Relaxed structures from a DFT study of randomly placed Ni vacancies in NiAl (Pm-3m); 6.1 per 100 lattice sites, or 12% of the Ni sites

They can include metastable forms, forms that only their symmetry keeps from distorting, and reference structures, such as a clean host or a free molecule. Many lattices were held, and may come from another functional. Learned potentials proposed many of the starting structures, and made any amorphous part.

A periodic cell (106 Al and 93 Ni atoms), relaxed in PBEsol with the lattice free:
199
Lattice="0.0068 -11.394 5.6963 2.8359 -5.6929 -11.381 14.2396 2.8462 2.8606" pbc="T T T"
Al 4.218 -7.156 -9.991
Ni 5.671 -8.539 -8.561
Ni 2.853 -5.714 -8.574
Ni 5.67 -5.655 -8.568
Ni 2.867 -8.539 -8.493
Ni 8.496 -5.674 -8.499
Ni 11.419 -5.67 -8.533
Al 15.666 -4.26 -7.174
Al 4.262 -12.889 -7.094
Al 4.279 -9.977 -7.114
Al 7.098 -9.964 -7.125
Al 9.948 -9.962 -7.103
Al 4.308 -7.07 -7.086
Al 7.071 -7.078 -7.073
Al 9.941 -7.111 -7.103
Al 12.802 -7.127 -7.085
Al 4.28 -4.271 -7.086
Al 9.964 -4.273 -7.112
Al 12.836 -4.22 -7.136
Al 7.05 -4.271 -7.046
Ni 2.867 -11.441 -5.712
Ni 5.706 -11.352 -5.687
Ni 8.514 -11.439 -5.74
Ni 11.368 -11.403 -5.664
Ni 5.7 -8.587 -5.669
Ni 2.88 -8.508 -5.69
Ni 8.502 -8.543 -5.663
Ni 11.361 -8.543 -5.683
Ni 14.258 -8.538 -5.674
Ni 2.824 -5.661 -5.673
Ni 11.37 -5.678 -5.688
Ni 14.25 -5.671 -5.723
Ni 8.546 -5.626 -5.652
Ni 14.232 -2.854 -5.655
Ni 2.786 -2.841 -5.691
Ni 8.558 -2.823 -5.726
Ni 11.36 -2.831 -5.69
Ni 2.768 -14.261 -5.649
Al 4.308 -15.615 -4.301
Al 7.072 -15.64 -4.315
Al 4.294 -12.849 -4.294
Al 7.099 -12.823 -4.263
Al 4.261 -9.977 -4.256
Al 15.702 -9.988 -4.305
Al 12.804 -9.949 -4.271
Al 4.326 -7.067 -4.296
Al 7.07 -7.063 -4.294
Al 9.964 -7.113 -4.27
Al 12.808 -7.109 -4.26
Al 4.304 -4.259 -4.299
Al 12.806 -4.28 -4.258
Al 15.664 -4.272 -4.253
Al 12.802 -1.418 -4.28
Al 15.669 -1.426 -4.282
Al 12.842 -12.869 -4.239
Al 9.924 -12.777 -4.227
Al 7.151 -10.021 -4.219
Al 9.916 -10.008 -4.237
Al 15.665 -7.11 -4.246
Al 1.421 -4.276 -4.241
Al 7.129 -4.205 -4.234
Al 9.945 -4.216 -4.218
Al 9.922 -1.42 -4.212
Ni 2.865 -14.239 -2.855
Ni 14.244 -11.346 -2.851
Ni 2.861 -8.519 -2.871
Ni 8.533 -8.496 -2.852
Ni 2.863 -5.715 -2.868
Ni 8.538 -5.727 -2.852
Ni 8.51 -14.291 -2.835
Ni 5.714 -14.243 -2.821
Ni 11.331 -14.218 -2.843
Ni 2.859 -11.378 -2.797
Ni 5.631 -11.433 -2.826
Ni 11.453 -11.412 -2.845
Ni 11.355 -8.568 -2.839
Ni 14.244 -8.553 -2.83
Ni 5.709 -8.547 -2.835
Ni 11.367 -5.672 -2.823
Ni 14.233 -5.699 -2.818
Ni 5.706 -5.624 -2.808
Ni 2.848 -2.889 -2.81
Ni 5.658 -2.841 -2.803
Ni 11.414 -2.813 -2.821
Ni 14.234 -2.835 -2.845
Al 9.923 -12.771 -1.456
Al 7.155 -10.018 -1.467
Al 4.307 -12.866 -1.366
Al 15.615 -12.857 -1.424
Al 7.107 -12.804 -1.424
Al 12.847 -12.845 -1.435
Al 9.921 -10.012 -1.44
Al 12.804 -9.964 -1.402
Al 15.67 -9.955 -1.389
Al 4.238 -9.921 -1.394
Al 1.485 -7.119 -1.389
Al 4.259 -7.114 -1.399
Al 7.132 -7.115 -1.417
Al 9.96 -7.135 -1.393
Al 12.8 -7.122 -1.409
Al 15.684 -7.117 -1.414
Al 4.228 -4.329 -1.362
Al 12.826 -4.275 -1.387
Al 15.649 -4.274 -1.399
Al 7.153 -4.231 -1.423
Al 9.93 -4.226 -1.436
Al 1.402 -1.463 -1.405
Al 4.243 -1.406 -1.431
Al 7.148 -1.424 -1.441
Al 9.943 -1.411 -1.427
Al 12.821 -1.429 -1.375
Al 1.437 -9.977 -1.34
Al 1.425 -4.279 -1.339
Ni 5.673 0.048 -0.051
Ni 2.911 -11.437 0.019
Ni 8.495 -11.442 0.041
Ni 11.365 -11.398 -0.003
Ni 14.24 -11.386 0.02
Ni 5.691 -11.32 0.033
Ni 5.741 -8.557 -0.045
Ni 8.517 -8.606 0.03
Ni 11.37 -8.572 0.034
Ni 14.257 -8.539 -0.016
Ni 5.722 -5.745 0.026
Ni 8.533 -5.666 0.002
Ni 11.378 -5.704 0.01
Ni 5.668 -2.86 -0.016
Ni 2.885 -2.813 0.013
Ni 8.535 -2.819 0.046
Ni 11.384 -2.84 0.009
Ni 2.815 -0.05 -0.009
Ni 8.541 -0.012 0.031
Ni 11.412 0.029 0.039
Ni 14.245 0.03 -0.013
Ni 14.261 -5.732 0.066
Ni 14.263 -2.828 0.062
Al 4.269 -12.857 1.419
Al 7.091 -12.869 1.421
Al 1.411 -12.773 1.418
Al 1.381 -9.941 1.387
Al 4.281 -9.89 1.426
Al 1.416 -7.187 1.443
Al 4.297 -7.178 1.433
Al 9.97 -7.114 1.422
Al 1.448 -4.296 1.36
Al 4.23 -4.324 1.409
Al 7.11 -4.267 1.435
Al 12.798 -4.271 1.416
Al 4.285 -1.405 1.429
Al 7.089 -1.41 1.439
Al 9.977 -1.429 1.44
Al 7.115 1.394 1.432
Al 10.002 1.469 1.449
Al 7.113 -9.976 1.52
Al 9.928 -10.034 1.466
Al 12.841 -9.945 1.457
Al 15.629 -9.936 1.47
Al 7.106 -7.157 1.462
Al 12.841 -7.178 1.472
Al 9.979 -4.278 1.453
Al 12.869 -1.389 1.471
Al 12.818 1.428 1.518
Ni 5.664 -11.463 2.832
Ni 2.837 -11.302 2.827
Ni 2.852 -8.535 2.826
Ni 5.667 -5.671 2.848
Ni 14.22 -5.653 2.819
Ni 0.035 -5.643 2.819
Ni 11.445 -11.402 2.873
Ni 14.245 -11.435 2.871
Ni 11.337 -8.583 2.874
Ni 8.591 -8.521 2.859
Ni 2.846 -5.787 2.88
Ni 8.541 -5.725 2.861
Ni 11.444 -5.714 2.882
Ni 8.545 -2.855 2.852
Ni 14.23 -2.935 2.885
Ni 5.664 -2.847 2.853
Ni 11.436 -2.823 2.875
Ni 11.368 -0.031 2.863
Al 7.123 -9.985 4.202
Al 12.862 -9.933 4.247
Al 7.085 -7.161 4.23
Al 9.94 -10.024 4.268
Al 1.428 -9.879 4.254
Al 4.277 -9.901 4.262
Al 4.273 -7.212 4.286
Al 9.968 -7.116 4.287
Al 12.907 -7.138 4.285
Al 9.973 -4.276 4.277
Al 12.84 -4.315 4.339
Al 12.879 -1.38 4.253
Ni 11.418 -8.55 5.647
Ni 0.065 -11.315 5.665
Ni 8.519 -8.574 5.688
Ni 5.753 -8.545 5.75
Ni 11.362 -5.725 5.713
Ni 14.247 -8.595 5.778
Al 12.81 -7.125 7.114

A periodic cell (106 Al and 93 Ni atoms), relaxed in PBEsol with the lattice free:
199
Lattice="-2.8454 5.6861 -11.3419 2.8457 -11.384 -5.6769 -14.2651 -2.8565 0.0028" pbc="T T T"
Al -12.874 -7.172 -15.58
Al -9.922 -7.167 -15.56
Al -7.185 -7.175 -15.562
Al -4.274 -7.143 -15.632
Al -1.372 -4.324 -15.582
Al -7.091 -4.226 -15.587
Al -4.334 -4.234 -15.613
Ni -11.399 -8.563 -14.232
Ni -11.419 -5.803 -14.168
Ni -14.249 -5.664 -14.181
Ni -5.704 -5.74 -14.217
Ni -2.905 -5.685 -14.212
Ni -8.549 -5.644 -14.184
Ni -14.3 -2.904 -14.177
Ni -8.553 -2.892 -14.185
Ni -2.82 -2.875 -14.206
Al -12.838 -9.914 -12.758
Al -9.979 -9.893 -12.751
Al -12.837 -7.219 -12.759
Al -9.971 -7.209 -12.757
Al -7.164 -7.156 -12.8
Al -4.283 -7.129 -12.76
Al -1.402 -7.094 -12.809
Al -12.799 -4.25 -12.8
Al -1.385 -4.312 -12.816
Al -10.029 -4.25 -12.805
Al -7.097 -4.247 -12.789
Al -4.315 -4.244 -12.806
Al -4.304 -1.467 -12.807
Al -15.648 -1.402 -12.791
Al -12.793 -1.397 -12.794
Al -10.032 -1.398 -12.796
Al -7.134 -1.426 -12.844
Al -7.165 1.386 -12.798
Al -4.276 1.423 -12.76
Al -1.422 -1.434 -12.748
Ni 0.007 -8.505 -11.364
Ni -14.241 -5.75 -11.366
Ni -11.413 -5.668 -11.375
Ni -8.582 -5.727 -11.397
Ni -5.706 -5.678 -11.385
Ni -2.829 -5.695 -11.384
Ni -2.854 -2.863 -11.383
Ni -14.216 -2.821 -11.38
Ni -8.579 -2.822 -11.419
Ni -5.734 -0.042 -11.391
Ni -2.852 -0.003 -11.363
Ni -8.603 2.832 -11.373
Ni -5.698 2.842 -11.369
Ni -11.399 2.87 -11.425
Ni -2.815 2.855 -11.353
Ni -8.503 -8.569 -11.272
Ni -5.736 -8.56 -11.337
Ni -2.875 -8.565 -11.322
Ni -0.043 -5.701 -11.302
Ni -11.409 -2.888 -11.315
Ni -5.712 -2.845 -11.313
Ni -14.299 0.013 -11.278
Ni -8.518 -0.005 -11.301
Ni -14.219 2.814 -11.326
Al -12.812 -9.951 -9.953
Al -12.79 -7.17 -9.957
Al -10.017 -7.153 -9.965
Al -7.157 -4.287 -9.953
Al -12.803 -1.384 -9.965
Al -10.008 -1.399 -9.974
Al -9.986 -9.97 -9.932
Al -7.108 -10.022 -9.868
Al -4.303 -10.009 -9.877
Al -7.111 -7.096 -9.926
Al -4.298 -7.099 -9.94
Al -1.45 -7.126 -9.92
Al -12.849 -4.29 -9.934
Al -9.962 -4.285 -9.939
Al -4.265 -4.289 -9.933
Al -1.45 -4.268 -9.915
Al -7.143 -1.438 -9.926
Al -4.267 -1.424 -9.936
Al -1.416 -1.43 -9.947
Al -12.732 1.414 -9.929
Al -10.053 1.413 -9.937
Al -7.107 1.415 -9.94
Al -4.287 1.406 -9.944
Al -1.418 1.409 -9.924
Al -15.744 1.452 -9.881
Al -4.251 4.294 -9.917
Ni -5.712 -2.868 -8.558
Ni -11.445 -11.382 -8.518
Ni -11.385 -8.578 -8.459
Ni -8.543 -8.53 -8.524
Ni -5.69 -8.528 -8.472
Ni -2.891 -8.526 -8.531
Ni -0.03 -8.542 -8.486
Ni -14.258 -5.72 -8.517
Ni -11.407 -5.716 -8.511
Ni -8.556 -5.705 -8.502
Ni -5.704 -5.686 -8.467
Ni -2.878 -5.717 -8.455
Ni 0.001 -5.708 -8.528
Ni -8.55 -2.868 -8.51
Ni -14.254 -2.847 -8.528
Ni -11.407 -2.833 -8.542
Ni -2.866 -2.842 -8.487
Ni -11.407 -0.042 -8.463
Ni -8.575 0.007 -8.521
Ni -5.706 -0.023 -8.481
Ni -2.856 -0.001 -8.497
Ni -14.236 0.051 -8.506
Ni -8.523 2.84 -8.544
Ni -2.855 2.8 -8.51
Ni -5.698 2.851 -8.509
Al -9.934 -12.781 -7.113
Al -9.935 -10.017 -7.111
Al -7.118 -10.008 -7.113
Al -1.517 -9.962 -7.086
Al 1.416 -9.957 -7.095
Al -12.846 -7.142 -7.087
Al -9.968 -7.115 -7.083
Al -7.143 -7.115 -7.081
Al 1.419 -7.118 -7.076
Al -12.833 -4.27 -7.096
Al -9.98 -4.283 -7.089
Al -1.425 -4.275 -7.087
Al -7.119 -1.476 -7.066
Al -12.834 -1.439 -7.086
Al -9.968 -1.446 -7.086
Al -1.417 -1.413 -7.084
Al -7.142 1.424 -7.1
Al -4.279 1.423 -7.079
Al -1.416 1.416 -7.079
Al -10.001 1.457 -7.133
Al -4.248 -9.938 -7.05
Al -4.253 -7.154 -7.027
Al -1.469 -7.147 -7.043
Al -7.118 -4.243 -7.039
Al -4.32 -4.23 -7.046
Al -4.322 -1.467 -7.049
Ni -11.395 -11.405 -5.675
Ni -0.044 -11.356 -5.685
Ni -8.551 -8.553 -5.72
Ni 0.01 -8.561 -5.65
Ni -11.368 -8.543 -5.663
Ni -11.418 -5.714 -5.713
Ni -5.703 -5.745 -5.697
Ni -0.021 -5.71 -5.673
Ni 0.007 -2.828 -5.659
Ni -14.24 -0.044 -5.666
Ni -11.389 0.022 -5.717
Ni -8.544 -0.015 -5.685
Ni -5.741 0.026 -5.685
Ni -8.538 -11.412 -5.614
Ni -5.699 -11.376 -5.64
Ni -2.904 -11.417 -5.63
Ni -5.754 -8.534 -5.622
Ni -8.547 -5.699 -5.597
Ni -2.895 -5.652 -5.622
Ni -8.608 -2.868 -5.614
Ni -2.83 -2.854 -5.647
Ni -14.224 -2.841 -5.634
Ni -11.386 -2.847 -5.649
Ni -2.905 -0.023 -5.65
Al -1.469 -7.155 -4.263
Al 1.428 -7.116 -4.277
Al -1.408 -4.257 -4.257
Al -4.378 -4.248 -4.252
Al -7.099 -1.461 -4.274
Al -1.424 -1.405 -4.252
Al -1.442 1.424 -4.261
Al -9.941 -9.949 -4.225
Al -7.193 -9.943 -4.209
Al -12.809 -7.099 -4.232
Al -9.993 -7.136 -4.18
Al -7.152 -7.134 -4.172
Al -4.299 -7.103 -4.196
Al -12.794 -4.303 -4.215
Al -10.045 -4.322 -4.215
Al -7.052 -4.29 -4.246
Al -12.776 -1.39 -4.214
Al -9.971 -1.386 -4.205
Al -4.368 -1.418 -4.245
Al -4.308 1.398 -4.219
Ni -8.563 -5.656 -2.876
Ni -2.818 -5.657 -2.872
Ni -2.895 -2.85 -2.86
Ni -0.002 -5.701 -2.84
Ni -8.543 -2.916 -2.821
Ni -14.242 -2.833 -2.819
Ni -11.368 -2.834 -2.807
Ni -5.751 -2.827 -2.777
Ni -0.023 -2.834 -2.832
Ni -2.844 -0.005 -2.831
Al -12.784 -4.303 -1.455
Al -9.976 -1.377 -1.451
Al -7.157 -1.358 -1.469
Al -9.986 -4.364 -1.4
Al -7.132 -4.377 -1.407
Al -4.322 -1.386 -1.439
Al -1.441 -1.421 -1.421
Ni -14.244 -2.862 -0.066

A periodic cell (106 Al and 93 Ni atoms), relaxed in PBEsol with the lattice free:
199
Lattice="-0.0004 -5.6856 11.4223 -8.5479 8.5295 5.712 -11.3807 -8.5173 -2.8497" pbc="T T T"
Al -12.891 -7.098 -1.436
Al -9.92 -7.137 -1.444
Ni -11.367 -8.544 -0.031
Ni -14.257 -5.683 0.046
Ni -11.421 -5.71 -0.036
Ni -8.508 -5.68 -0.043
Ni -8.498 -2.844 0.047
Ni -5.706 -2.833 0.005
Ni -0.08 0.004 0.058
Al -12.839 -7.151 1.393
Al -9.955 -7.079 1.426
Al -12.799 -4.257 1.423
Al -9.958 -4.281 1.411
Al -15.661 -4.243 1.436
Al -12.803 -1.426 1.412
Al -9.976 -1.414 1.421
Al -4.215 1.43 1.386
Al -7.081 -4.224 1.473
Al -4.255 -4.205 1.481
Al -7.079 -1.399 1.457
Al -4.283 -1.421 1.511
Al -1.487 -1.44 1.47
Ni -11.403 -8.517 2.829
Ni -14.236 -5.696 2.82
Ni -11.394 -5.691 2.849
Ni -5.652 -5.696 2.827
Ni -17.089 -2.857 2.848
Ni -14.242 -2.801 2.848
Ni -14.171 -0.015 2.841
Ni -8.575 0.011 2.842
Ni -11.406 0.063 2.841
Ni -8.542 2.833 2.828
Ni -5.648 2.846 2.837
Ni -8.525 -8.503 2.871
Ni -8.491 -5.652 2.878
Ni -11.372 -2.852 2.857
Ni -8.548 -2.826 2.851
Al -18.46 -1.372 4.243
Al -15.693 -1.376 4.248
Al -7.075 -1.406 4.233
Al -4.257 -1.44 4.177
Al -15.65 1.44 4.219
Al -7.087 1.394 4.249
Al -4.278 1.356 4.239
Al -12.794 -9.935 4.296
Al -9.959 -9.942 4.299
Al -12.807 -7.113 4.286
Al -9.964 -7.102 4.278
Al -7.064 -7.047 4.327
Al -15.653 -4.262 4.279
Al -12.814 -4.26 4.277
Al -9.962 -4.259 4.279
Al -7.035 -4.257 4.294
Al -4.319 -4.289 4.32
Al -12.801 -1.416 4.285
Al -9.975 -1.406 4.282
Al -1.457 -1.435 4.259
Al -9.967 1.438 4.293
Al -12.852 1.49 4.259
Al -12.867 4.269 4.264
Al -9.947 4.271 4.319
Al -7.127 4.252 4.279
Ni -14.234 -8.523 5.737
Ni -8.492 -8.501 5.687
Ni -14.22 -5.677 5.701
Ni -11.368 -5.687 5.731
Ni -8.576 -5.682 5.724
Ni -2.874 -2.862 5.742
Ni -0.018 -2.857 5.719
Ni -17.094 -2.819 5.691
Ni -14.252 -2.829 5.708
Ni -11.387 -2.834 5.725
Ni -8.499 -2.842 5.669
Ni -5.672 -2.778 5.708
Ni -14.263 0.024 5.663
Ni -11.403 0.012 5.711
Ni -8.516 0 5.689
Ni -5.666 -0.025 5.712
Ni -2.869 -0.046 5.71
Ni -8.541 2.843 5.726
Ni -5.695 2.818 5.688
Ni -11.409 2.878 5.708
Ni -11.434 5.719 5.681
Ni -8.533 5.731 5.712
Ni -11.38 -11.322 5.764
Ni -11.366 -8.533 5.767
Ni -17.075 0.01 5.762
Ni -14.239 2.886 5.765
Al -4.311 -7.153 7.097
Al -12.799 -7.08 7.15
Al -7.055 -7.08 7.129
Al -12.809 -4.255 7.149
Al -7.082 -4.274 7.094
Al -4.32 -4.315 7.101
Al -9.952 -4.247 7.143
Al -12.838 -1.399 7.129
Al -9.945 -1.413 7.12
Al -7.125 -1.417 7.15
Al -15.652 1.433 7.146
Al -12.817 1.415 7.126
Al -9.972 1.432 7.138
Al -7.125 1.421 7.148
Al -4.268 1.419 7.14
Al -7.133 4.258 7.136
Al -12.848 -9.99 7.188
Al -9.921 -9.89 7.181
Al -15.662 -7.077 7.153
Al -9.917 -7.131 7.192
Al -1.381 -4.305 7.194
Al -15.66 -4.249 7.153
Al -18.504 -1.414 7.162
Al -15.644 -1.41 7.159
Al -4.267 -1.422 7.162
Al -10.013 4.303 7.161
Ni -2.934 -5.735 8.547
Ni -2.843 -2.875 8.513
Ni -11.389 -2.805 8.54
Ni -11.308 -11.391 8.56
Ni -8.569 -11.354 8.569
Ni -14.22 -8.476 8.57
Ni -11.433 -8.53 8.586
Ni -17.124 -5.664 8.61
Ni -14.22 -5.671 8.597
Ni -11.355 -5.667 8.596
Ni -8.501 -5.656 8.56
Ni -5.698 -5.664 8.616
Ni -5.673 -2.867 8.563
Ni -17.096 -2.849 8.584
Ni -14.209 -2.834 8.603
Ni -8.548 -2.849 8.582
Ni -14.212 0.038 8.63
Ni -11.398 0.004 8.551
Ni -8.563 -0.004 8.587
Ni -5.688 -0.006 8.565
Ni -11.439 2.811 8.604
Ni -8.593 2.868 8.587
Ni -5.695 2.856 8.574
Ni -8.533 5.715 8.551
Al -7.098 -9.931 9.945
Al -4.326 -7.173 9.932
Al -10.023 4.321 9.949
Al -12.845 -9.997 9.96
Al -9.932 -9.913 9.985
Al -15.649 -7.088 10.013
Al -12.822 -7.081 10.016
Al -9.913 -7.131 9.971
Al -7.131 -7.134 9.969
Al -18.556 -4.274 10.05
Al -7.119 -4.262 10.008
Al -1.438 -4.276 9.992
Al -15.658 -4.238 10.004
Al -12.77 -4.211 10.041
Al -9.982 -4.221 10.03
Al -4.23 -4.229 10.026
Al -4.237 -1.467 10.037
Al -15.685 -1.426 9.986
Al -12.76 -1.41 10.044
Al -9.997 -1.418 10.036
Al -7.107 -1.416 9.985
Al -10.011 1.379 10.024
Al -7.124 1.427 9.987
Al -7.133 4.27 9.992
Al -12.807 1.408 10.11
Ni -14.236 -8.558 11.416
Ni -11.374 -8.518 11.382
Ni -2.856 -5.758 11.385
Ni -17.038 -5.664 11.402
Ni -11.399 -5.701 11.416
Ni -8.546 -5.673 11.43
Ni -5.638 -5.713 11.393
Ni -5.744 -2.856 11.437
Ni -14.271 -2.782 11.417
Ni -8.493 -2.825 11.439
Ni -14.283 -0.065 11.44
Ni -8.516 0 11.436
Ni -5.692 0.012 11.425
Ni -8.59 2.835 11.376
Ni -11.335 2.888 11.444
Ni -14.243 -5.605 11.474
Ni -17.088 -2.857 11.497
Al -12.808 -4.152 12.848
Al -10.003 -4.216 12.809
Al -9.999 -1.426 12.797
Al -4.25 -1.435 12.811
Al -9.984 1.406 12.847
Al -15.683 -7.063 12.876
Al -18.512 -4.343 12.863
Al -7.07 -4.313 12.879
Al -15.651 -4.243 12.943
Al -15.668 -1.397 12.94
Al -12.823 -1.403 12.868
Al -7.098 -1.412 12.865
Al -7.167 1.455 12.891
Ni -11.375 -2.782 14.301
Ni -11.365 -0.025 14.303
Ni -8.57 -0.042 14.264
Ni -5.719 0.021 14.304
Al -9.937 1.448 15.653
Al -7.138 1.493 15.704
